Relaxed structures: Im-3m Ir3Ge7(100) on Fm-3m TiN(100)

1 cell of Ir3Ge7(100) on 8 of TiN(100), with [010] along [001]; the film is strained by −2.4% and −2.4% in the plane and +2.2% along its normal. The learned potential PET-MAD placed the film on the substrate, for up to three pairs of terminations. DFT then relaxed up to 6 Å on each side of the interface, with the rest of the substrate held and the rest of the film rigid, and the same atoms of each slab alone.

The interface (42 Ge, 18 Ir, 48 N and 48 Ti atoms), relaxed in r2SCAN+rVV10:
156
Lattice="5.9858 5.9858 0 -5.9858 5.9858 0 0 0 40.32" pbc="T T F"
N -2.991 2.993 6.971
N 0.001 2.993 6.971
N -5.984 5.985 6.971
N -2.992 5.985 6.971
N 0.001 5.985 6.971
N 2.994 5.985 6.971
N -2.992 8.978 6.971
N 0.001 8.978 6.971
Ti -1.496 4.487 7.154
Ti 1.496 4.487 7.154
Ti -4.489 7.48 7.154
Ti -1.496 7.48 7.154
Ti 1.496 7.48 7.154
Ti 4.489 7.48 7.154
Ti -1.496 10.473 7.154
Ti 1.496 10.473 7.154
N -1.497 4.488 9.134
N 1.496 4.488 9.134
N -4.49 7.481 9.134
N -1.497 7.481 9.134
N 1.496 7.481 9.134
N 4.489 7.481 9.134
N -1.497 10.473 9.134
N 1.496 10.473 9.134
Ti -0.002 2.991 9.155
Ti 2.991 2.991 9.155
Ti -2.995 5.984 9.155
Ti -0.002 5.984 9.155
Ti 2.991 5.984 9.155
Ti 5.984 5.984 9.155
Ti -0.002 8.977 9.155
Ti 2.991 8.977 9.155
Ti 1.494 1.496 11.235
Ti -1.499 4.489 11.235
Ti 1.494 4.489 11.235
Ti 4.487 4.489 11.235
Ti -1.499 7.482 11.235
Ti 1.494 7.482 11.235
Ti 4.487 7.482 11.235
Ti 1.494 10.475 11.235
N -0.001 2.992 11.264
N 2.992 2.992 11.264
N -2.993 5.984 11.264
N -0.001 5.984 11.264
N 2.992 5.984 11.264
N 5.985 5.984 11.264
N -0.001 8.977 11.264
N 2.992 8.977 11.264
N -1.495 1.5 13.348
N 1.491 1.5 13.346
N -1.495 4.485 13.346
N 1.491 4.485 13.348
N -1.495 7.485 13.346
N 1.491 7.485 13.348
N -1.495 10.471 13.348
N 1.491 10.471 13.346
Ti -2.995 2.998 13.403
Ti -0.002 2.992 13.402
Ti -5.982 5.985 13.403
Ti -2.996 5.986 13.359
Ti -0.008 5.985 13.402
Ti 2.991 5.986 13.394
Ti -2.995 8.972 13.403
Ti -0.002 8.978 13.402
N -0.002 2.992 15.528
N 2.991 2.996 15.529
Ti -4.451 4.529 15.479
Ti -1.54 4.53 15.479
Ti 1.5 4.495 15.487
Ti 4.48 4.495 15.487
N -2.995 5.985 15.519
N 0.001 5.985 15.527
N 2.991 5.985 15.541
N 5.98 5.985 15.528
Ti -4.451 7.441 15.479
Ti -1.54 7.441 15.479
Ti 1.5 7.475 15.486
Ti 4.481 7.475 15.486
N -0.002 8.978 15.528
N 2.99 8.974 15.529
Ti -0.003 2.992 17.508
Ti -0.002 8.978 17.508
N -1.479 1.515 17.552
N 1.475 1.515 17.593
Ti 2.991 3.006 17.602
N -1.481 4.47 17.593
N 1.474 4.471 17.552
Ti 0.009 5.985 17.599
Ti 2.99 5.986 17.625
Ti 5.971 5.985 17.6
N -1.48 7.501 17.593
N 1.474 7.5 17.552
Ti 2.991 8.965 17.601
N -1.479 10.456 17.553
N 1.475 10.456 17.593
Ti -2.996 5.986 17.876
Ge 2.983 3.958 20.218
Ir -3.002 5.988 20.19
Ge 0.918 5.988 20.224
Ge 5.046 5.988 20.224
Ge 2.984 8.018 20.219
Ge 1.473 1.52 21.379
Ge -1.492 4.469 21.375
Ge -1.492 7.508 21.376
Ge 1.472 10.456 21.375
Ir -0.98 2.028 21.709
Ir 0.961 3.963 21.708
Ir 0.96 8.014 21.707
Ir -0.98 9.949 21.708
Ir -3.002 5.989 23.016
Ge 2.983 3.967 23.11
Ge 0.968 5.989 23.105
Ge 4.997 5.988 23.105
Ge 2.983 8.01 23.11
Ge -0.011 2.997 23.862
Ge -0.009 8.982 23.862
Ge -4.964 5.986 24.548
Ge -1.041 5.99 24.549
Ge -3.002 4.035 24.553
Ir 2.982 5.989 24.636
Ge -3.005 7.943 24.553
Ir 0.955 2.024 26.051
Ir -0.977 3.967 26.053
Ge 1.492 4.493 26.054
Ge 4.473 4.496 26.053
Ge 1.489 7.483 26.053
Ge 4.479 7.479 26.053
Ir -0.98 8.016 26.052
Ir 0.959 9.948 26.053
Ir 2.979 5.989 27.428
Ge -3.003 4.008 27.595
Ge -4.947 5.985 27.58
Ge -1.061 5.988 27.577
Ge -3.004 7.964 27.597
Ge -0.011 2.991 28.23
Ge -0.017 8.982 28.229
Ge 2.982 3.999 28.993
Ge 0.95 5.99 28.96
Ge 5.01 5.987 28.96
Ge 2.981 7.975 28.995
Ir -3.004 5.987 29.187
Ir -0.979 2.026 30.329
Ir 0.956 3.966 30.332
Ir 0.953 8.015 30.329
Ir -0.983 9.955 30.334
Ge 1.481 1.557 30.743
Ge -1.511 4.431 30.722
Ge -1.504 7.545 30.738
Ge 1.486 10.42 30.73
Ge 1.077 5.991 31.83
Ge 4.921 5.991 31.838
Ge 2.983 4.061 32.043
Ir -3.004 5.988 31.993
Ge 2.986 7.915 32.04
Ge -1.055 5.957 33.349
Ge -4.925 5.946 33.387

The strained slab of Im-3m Ir3Ge7(100) alone (42 Ge and 18 Ir atoms), relaxed in r2SCAN+rVV10:
60
Lattice="5.9858 5.9858 0 -5.9858 5.9858 0 0 0 26.88" pbc="T T F"
Ge 1.118 5.99 6.79
Ge 3.069 4.075 6.902
Ge 5.103 5.99 6.851
Ge 3.07 7.905 6.901
Ir -2.818 5.989 7.263
Ge -1.222 4.278 7.453
Ge -1.224 7.702 7.458
Ge 1.485 1.572 7.965
Ge 1.483 10.407 7.956
Ir -0.892 2.027 8.418
Ir 1.035 3.952 8.384
Ir 1.036 8.028 8.383
Ir -0.893 9.954 8.418
Ge 0.971 5.991 9.721
Ge 3.045 3.953 9.778
Ir -3.059 5.992 9.757
Ge 5.021 5.99 9.795
Ge 3.045 8.03 9.777
Ge 0.011 3.031 10.523
Ge 0.013 8.953 10.523
Ge -1.057 5.993 11.247
Ge -3.012 4.052 11.277
Ge -4.985 5.989 11.285
Ir 2.972 5.992 11.302
Ge -3.014 7.931 11.276
Ir 0.95 2.027 12.74
Ir -0.982 3.97 12.743
Ge 1.487 4.496 12.744
Ge 4.469 4.499 12.743
Ge 1.484 7.486 12.743
Ge 4.475 7.482 12.743
Ir -0.984 8.019 12.742
Ir 0.954 9.951 12.743
Ir 2.974 5.992 14.118
Ge -3.007 4.011 14.285
Ge -4.951 5.988 14.27
Ge -1.065 5.991 14.267
Ge -3.009 7.967 14.287
Ge -0.015 2.994 14.919
Ge -0.021 8.985 14.919
Ge 0.946 5.993 15.65
Ge 5.005 5.99 15.65
Ge 2.977 4.002 15.683
Ge 2.976 7.978 15.685
Ir -3.009 5.99 15.877
Ir -0.983 2.029 17.019
Ir 0.952 3.969 17.022
Ir 0.948 8.018 17.019
Ir -0.987 9.958 17.024
Ge 1.477 1.56 17.433
Ge -1.516 4.434 17.412
Ge -1.509 7.548 17.428
Ge 1.482 10.423 17.42
Ge 1.072 5.994 18.52
Ge 4.916 5.994 18.528
Ge 2.979 4.064 18.733
Ir -3.008 5.991 18.683
Ge 2.981 7.918 18.73
Ge -1.059 5.96 20.039
Ge -4.929 5.949 20.077

The interface (42 Ge, 18 Ir, 48 N and 48 Ti atoms), relaxed in r2SCAN+rVV10:
156
Lattice="5.9858 5.9858 0 -5.9858 5.9858 0 0 0 40.32" pbc="T T F"
N -2.991 2.993 6.906
N 0.001 2.993 6.906
N -5.984 5.985 6.906
N -2.992 5.985 6.906
N 0.001 5.985 6.906
N 2.994 5.985 6.906
N -2.992 8.978 6.906
N 0.001 8.978 6.906
Ti -1.496 4.487 7.089
Ti 1.496 4.487 7.089
Ti -4.489 7.48 7.089
Ti -1.496 7.48 7.089
Ti 1.496 7.48 7.089
Ti 4.489 7.48 7.089
Ti -1.496 10.473 7.089
Ti 1.496 10.473 7.089
Ti -0.002 2.991 9.09
Ti 2.991 2.991 9.09
N -1.497 4.488 9.07
N 1.496 4.488 9.07
Ti -2.995 5.984 9.09
Ti -0.002 5.984 9.09
Ti 2.991 5.984 9.09
Ti 5.984 5.984 9.09
N -4.49 7.481 9.07
N -1.497 7.481 9.07
N 1.496 7.481 9.07
N 4.489 7.481 9.07
Ti -0.002 8.977 9.09
Ti 2.991 8.977 9.09
N -1.497 10.473 9.07
N 1.496 10.473 9.07
Ti 1.494 1.496 11.17
N -0.001 2.992 11.199
N 2.992 2.992 11.199
Ti -1.499 4.489 11.17
Ti 1.494 4.489 11.17
Ti 4.487 4.489 11.17
N -2.993 5.984 11.199
N -0.001 5.984 11.199
N 2.992 5.984 11.199
N 5.985 5.984 11.199
Ti -1.499 7.482 11.17
Ti 1.494 7.482 11.17
Ti 4.487 7.482 11.17
N -0.001 8.977 11.199
N 2.992 8.977 11.199
Ti 1.494 10.475 11.17
N -1.497 1.496 13.283
N 1.495 1.496 13.275
Ti -0.009 3.001 13.291
Ti 3 3.01 13.334
N -1.497 4.487 13.282
N 1.494 4.488 13.283
N 4.488 4.488 13.288
Ti -2.989 5.98 13.328
Ti 0.013 5.989 13.339
Ti 2.995 5.981 13.349
Ti 5.968 5.976 13.336
N -1.498 7.482 13.282
N 1.497 7.479 13.286
Ti -0.006 8.98 13.334
Ti 2.987 8.962 13.338
N 1.495 10.475 13.282
Ti 1.466 1.525 15.431
Ti -1.451 1.55 15.413
N -0.003 2.992 15.441
Ti 1.442 4.441 15.414
Ti -4.45 4.502 15.428
Ti -1.469 4.461 15.408
Ti -1.52 7.444 15.425
Ti 1.486 7.489 15.424
Ti -1.489 10.464 15.421
N -2.993 5.981 15.457
N 0.002 5.987 15.464
N 2.992 5.984 15.468
N -2.987 8.979 15.465
N 0 8.976 15.471
N 2.991 8.974 15.461
N -0.003 11.962 15.463
N 1.461 1.542 17.418
Ti 2.991 5.986 17.44
N -4.467 4.476 17.479
N 1.507 4.501 17.544
N 4.469 4.505 17.522
Ti -2.964 5.951 17.5
Ti 0.014 6.008 17.544
N -1.497 7.455 17.488
N 1.513 7.467 17.513
N 4.48 7.468 17.547
Ti -2.96 8.998 17.535
Ti 2.978 8.956 17.546
Ti -0.032 11.936 17.521
N -1.497 4.489 17.565
Ti 0.001 8.98 17.559
Ti 0.009 2.988 17.924
Ge -4.13 6.819 19.65
Ge -1.804 8.821 20.239
Ir 0.257 2.747 20.308
Ge 0.088 6.741 20.274
Ge 2.403 8.882 20.289
Ge 0.131 10.693 20.267
Ge 1.767 4.459 21.041
Ge -1.336 4.327 21.438
Ge 4.592 7.302 21.427
Ir 2.125 6.837 21.733
Ir -3.847 4.888 21.841
Ir 4.094 4.883 21.773
Ir -1.902 6.804 21.823
Ge -4.333 7.392 22.023
Ir 0.033 2.826 23.135
Ge 0.126 6.822 23.187
Ge 2.082 8.831 23.19
Ge -1.918 8.858 23.198
Ge 0.101 10.859 23.22
Ge 3.065 5.829 23.916
Ge -2.868 5.806 23.995
Ge 0.082 4.798 24.633
Ge 0.072 0.873 24.692
Ge -1.91 2.841 24.65
Ge 2.051 2.863 24.677
Ir 0.082 8.831 24.756
Ir -1.944 4.87 26.158
Ir 2.107 4.876 26.159
Ir -3.876 6.812 26.16
Ir 4.045 6.807 26.16
Ge -1.408 7.339 26.161
Ge 1.574 7.342 26.16
Ge -1.41 10.329 26.16
Ge 1.58 10.325 26.16
Ir 0.078 8.834 27.538
Ge -1.887 2.842 27.65
Ge 0.082 0.858 27.679
Ge 2.032 2.848 27.723
Ge 0.089 4.809 27.707
Ge -2.909 5.881 28.332
Ge 3.048 5.802 28.359
Ge 0.122 6.837 29.114
Ge 2.116 8.848 29.078
Ge -1.922 8.864 29.111
Ge 0.101 10.831 29.102
Ir 0.03 2.805 29.197
Ir -3.838 4.904 30.432
Ir -1.909 6.831 30.447
Ir 4.075 4.897 30.471
Ir 2.155 6.834 30.455
Ge -1.378 4.411 30.66
Ge 4.593 7.322 30.759
Ge -4.372 7.363 30.901
Ge 1.75 4.561 31.485
Ir 0.007 2.95 31.972
Ge -1.923 8.845 32.032
Ge 1.956 8.867 31.988
Ge 0.108 6.903 32.12
Ge 0.127 10.897 32.069
Ge -1.803 2.878 33.417

The strained slab of Im-3m Ir3Ge7(100) alone (42 Ge and 18 Ir atoms), relaxed in r2SCAN+rVV10:
60
Lattice="5.9858 5.9858 0 -5.9858 5.9858 0 0 0 28" pbc="T T F"
Ge -2.155 2.931 7.023
Ge -0.081 6.916 8.061
Ge -0.018 11.099 8.105
Ir -0.113 3.056 8.151
Ge -2.101 8.924 8.153
Ge 1.591 8.95 8.227
Ge 1.616 4.66 8.586
Ge 1.436 1.465 9.396
Ge 4.432 7.4 9.356
Ge -1.53 4.485 9.503
Ir 3.918 4.973 9.639
Ir -3.99 4.977 9.713
Ir -2.081 6.914 9.683
Ir 1.996 6.885 9.661
Ir -0.115 2.858 10.908
Ge -0.041 6.904 11.02
Ge -2.076 8.943 11.026
Ge -0.06 10.896 11.042
Ge 1.98 8.907 11.062
Ge -3.054 5.942 11.828
Ge 2.891 5.878 11.772
Ge -0.061 4.858 12.448
Ge -0.062 0.932 12.485
Ge -2.022 2.9 12.521
Ge 1.871 2.918 12.477
Ir -0.057 8.892 12.584
Ir -2.087 4.934 13.992
Ir 1.965 4.94 13.994
Ir -4.018 6.877 13.995
Ir 3.903 6.872 13.995
Ge -1.55 7.403 13.996
Ge 1.432 7.406 13.995
Ge -1.552 10.393 13.995
Ge 1.438 10.389 13.995
Ir -0.064 8.898 15.373
Ge -0.06 0.923 15.514
Ge -2.029 2.907 15.485
Ge -0.053 4.874 15.542
Ge 1.89 2.913 15.557
Ge -3.051 5.945 16.167
Ge 2.906 5.866 16.193
Ge -0.02 6.901 16.949
Ge -2.064 8.928 16.946
Ge 1.974 8.913 16.913
Ge -0.041 10.896 16.936
Ir -0.112 2.87 17.032
Ir -3.98 4.968 18.267
Ir 3.933 4.961 18.306
Ir -2.051 6.896 18.282
Ir 2.013 6.899 18.29
Ge -1.52 4.475 18.495
Ge 4.451 7.387 18.594
Ge -4.514 7.428 18.735
Ge 1.608 4.625 19.32
Ir -0.135 3.014 19.807
Ge 1.814 8.931 19.823
Ge -2.065 8.91 19.867
Ge -0.015 10.962 19.904
Ge -0.034 6.967 19.955
Ge -1.945 2.942 21.252

The interface (42 Ge, 18 Ir, 48 N and 48 Ti atoms), relaxed in r2SCAN+rVV10:
156
Lattice="5.9858 5.9858 0 -5.9858 5.9858 0 0 0 38.4" pbc="T T F"
N -2.991 2.993 6.518
N 0.001 2.993 6.518
N -5.984 5.985 6.518
N -2.992 5.985 6.518
N 0.001 5.985 6.518
N 2.994 5.985 6.518
N -2.992 8.978 6.518
N 0.001 8.978 6.518
Ti -1.496 4.487 6.7
Ti 1.496 4.487 6.7
Ti -4.489 7.48 6.7
Ti -1.496 7.48 6.7
Ti 1.496 7.48 6.7
Ti 4.489 7.48 6.7
Ti -1.496 10.473 6.7
Ti 1.496 10.473 6.7
Ti -0.002 2.991 8.701
Ti 2.991 2.991 8.701
N -1.497 4.488 8.681
N 1.496 4.488 8.681
Ti -2.995 5.984 8.701
Ti -0.002 5.984 8.701
Ti 2.991 5.984 8.701
Ti 5.984 5.984 8.701
N -4.49 7.481 8.681
N -1.497 7.481 8.681
N 1.496 7.481 8.681
N 4.489 7.481 8.681
Ti -0.002 8.977 8.701
Ti 2.991 8.977 8.701
N -1.497 10.473 8.681
N 1.496 10.473 8.681
Ti 1.494 1.496 10.781
N -0.001 2.992 10.811
N 2.992 2.992 10.811
Ti -1.499 4.489 10.781
Ti 1.494 4.489 10.781
Ti 4.487 4.489 10.781
N -2.993 5.984 10.811
N -0.001 5.984 10.811
N 2.992 5.984 10.811
N 5.985 5.984 10.811
Ti -1.499 7.482 10.781
Ti 1.494 7.482 10.781
Ti 4.487 7.482 10.781
N -0.001 8.977 10.811
N 2.992 8.977 10.811
Ti 1.494 10.475 10.781
Ti -2.994 2.999 12.948
Ti -0.002 2.993 12.95
N -4.49 4.491 12.894
N -1.501 4.491 12.894
N 1.499 4.494 12.893
N 4.482 4.494 12.893
Ti -5.982 5.986 12.947
Ti -2.995 5.985 12.949
Ti -0.01 5.985 12.948
Ti 2.99 5.985 12.893
N -4.49 7.48 12.894
N -1.501 7.48 12.894
N 1.499 7.477 12.894
N 4.482 7.477 12.893
Ti -2.995 8.972 12.948
Ti -0.002 8.978 12.949
Ti 1.471 1.519 15.036
N -0.003 2.993 15.036
Ti -1.477 4.467 15.037
Ti 1.529 4.525 15.043
Ti 4.45 4.524 15.042
N 2.989 5.986 15.028
Ti 1.527 7.448 15.043
Ti 4.45 7.447 15.042
Ti -1.476 7.505 15.037
N -0.003 8.979 15.036
Ti 1.471 10.451 15.036
N 2.99 2.991 15.084
N -2.996 5.986 15.079
N -0.004 5.986 15.085
N 5.984 5.986 15.083
N 2.99 8.98 15.085
N 1.489 1.5 17.109
Ti -0.003 2.992 17.073
N -1.495 4.486 17.111
N 1.5 4.497 17.138
N 4.476 4.499 17.129
Ti -5.976 5.986 17.148
Ti -2.998 5.986 17.133
N -1.495 7.486 17.111
N 1.499 7.476 17.14
N 4.476 7.473 17.131
Ti -0.003 8.979 17.074
N 1.489 10.471 17.11
Ti -2.996 3.008 17.152
Ti -0.02 5.986 17.154
Ti -2.996 8.964 17.151
Ti 2.988 5.986 17.633
Ge -0.029 2.942 19.618
Ge -0.06 9.056 19.618
Ge -2.982 3.973 20.019
Ge -4.959 5.984 20.02
Ge -0.949 5.984 20.02
Ir 3.004 5.986 19.987
Ge -2.981 7.979 20.017
Ge 1.534 4.515 21.298
Ge 4.47 4.517 21.328
Ge 1.534 7.457 21.293
Ge 4.472 7.454 21.319
Ir 0.997 2.012 21.658
Ir -0.969 3.975 21.654
Ir -0.968 7.993 21.654
Ir 0.996 9.957 21.658
Ir 3.012 5.984 22.906
Ge -2.978 3.972 23.059
Ge -4.992 5.985 23.057
Ge -0.968 5.984 23.056
Ge -2.977 7.999 23.059
Ge 0.022 2.997 23.785
Ge 0.022 8.973 23.785
Ge 3.014 4.025 24.49
Ge 1.05 5.983 24.481
Ge 4.973 5.986 24.496
Ge 3.012 7.944 24.487
Ir -2.978 5.986 24.601
Ir -0.949 2.026 25.988
Ir 0.989 3.958 25.989
Ge -4.464 4.489 25.99
Ge -1.482 4.492 25.989
Ge -4.467 7.48 25.989
Ge -1.476 7.476 25.99
Ir 0.985 8.006 25.987
Ir -0.947 9.949 25.989
Ir -2.98 5.985 27.371
Ge 3.011 4.021 27.506
Ge 1.026 5.98 27.47
Ge 3.011 7.946 27.502
Ge 4.95 5.982 27.558
Ge 0.029 2.94 28.184
Ge 0.032 9.022 28.184
Ge -2.903 3.96 28.933
Ge -0.944 5.981 28.901
Ge -2.902 8.006 28.935
Ge -4.977 5.985 28.97
Ir 2.923 5.988 28.971
Ir 1.072 2.039 30.297
Ir -0.863 3.968 30.272
Ir -0.859 7.998 30.268
Ir 1.071 9.933 30.296
Ge 1.581 4.45 30.667
Ge 1.586 7.515 30.65
Ge -1.166 1.706 31.324
Ge -1.179 10.244 31.326
Ir 3.246 5.982 31.563
Ge -0.875 5.983 31.819
Ge -2.891 4 31.887
Ge -4.798 5.985 31.931
Ge -2.887 7.948 31.901

The strained slab of Im-3m Ir3Ge7(100) alone (42 Ge and 18 Ir atoms), relaxed in r2SCAN+rVV10:
60
Lattice="5.9858 5.9858 0 -5.9858 5.9858 0 0 0 26.88" pbc="T T F"
Ge 2.998 3.915 7.014
Ge 3.014 8.056 6.999
Ir 2.988 5.99 8.126
Ge -5.162 5.988 8.229
Ge -0.815 5.987 8.219
Ge -2.99 4.243 8.424
Ge -2.99 7.721 8.425
Ge -1.469 1.513 9.461
Ge 1.47 4.477 9.465
Ge 1.47 7.5 9.46
Ge -1.47 10.461 9.459
Ir 0.969 2.039 9.837
Ir -0.965 3.949 9.836
Ir -0.964 8.025 9.835
Ir 0.968 9.937 9.835
Ir 2.996 5.988 10.929
Ge -2.992 3.947 11.226
Ge -4.983 5.988 11.181
Ge -1.001 5.987 11.18
Ge -2.991 8.031 11.227
Ge 0.009 3.002 11.96
Ge 0.008 8.976 11.959
Ge 3.004 4.061 12.613
Ge 1.033 5.986 12.581
Ge 4.963 5.99 12.587
Ge 3.001 7.916 12.611
Ir -2.991 5.989 12.732
Ir -0.961 2.03 14.126
Ir 0.977 3.962 14.127
Ge -4.476 4.493 14.128
Ge -1.494 4.496 14.127
Ge -4.478 7.483 14.127
Ge -1.488 7.479 14.127
Ir 0.973 8.01 14.124
Ir -0.959 9.952 14.127
Ir -2.991 5.989 15.508
Ge 3 4.025 15.643
Ge 1.015 5.984 15.607
Ge 3 7.949 15.64
Ge 4.938 5.985 15.696
Ge 0.017 2.943 16.322
Ge 0.021 9.026 16.322
Ge -0.956 5.984 17.039
Ge -2.915 3.963 17.071
Ge -4.988 5.988 17.108
Ir 2.911 5.992 17.109
Ge -2.913 8.009 17.073
Ir 1.061 2.042 18.434
Ir -0.874 3.972 18.41
Ir -0.87 8.001 18.405
Ir 1.06 9.936 18.434
Ge 1.57 4.453 18.805
Ge 1.574 7.518 18.788
Ge -1.177 1.71 19.462
Ge -1.191 10.247 19.464
Ir 3.234 5.986 19.701
Ge -2.902 4.003 20.025
Ge -0.886 5.987 19.957
Ge -2.898 7.952 20.039
Ge -4.81 5.989 20.069
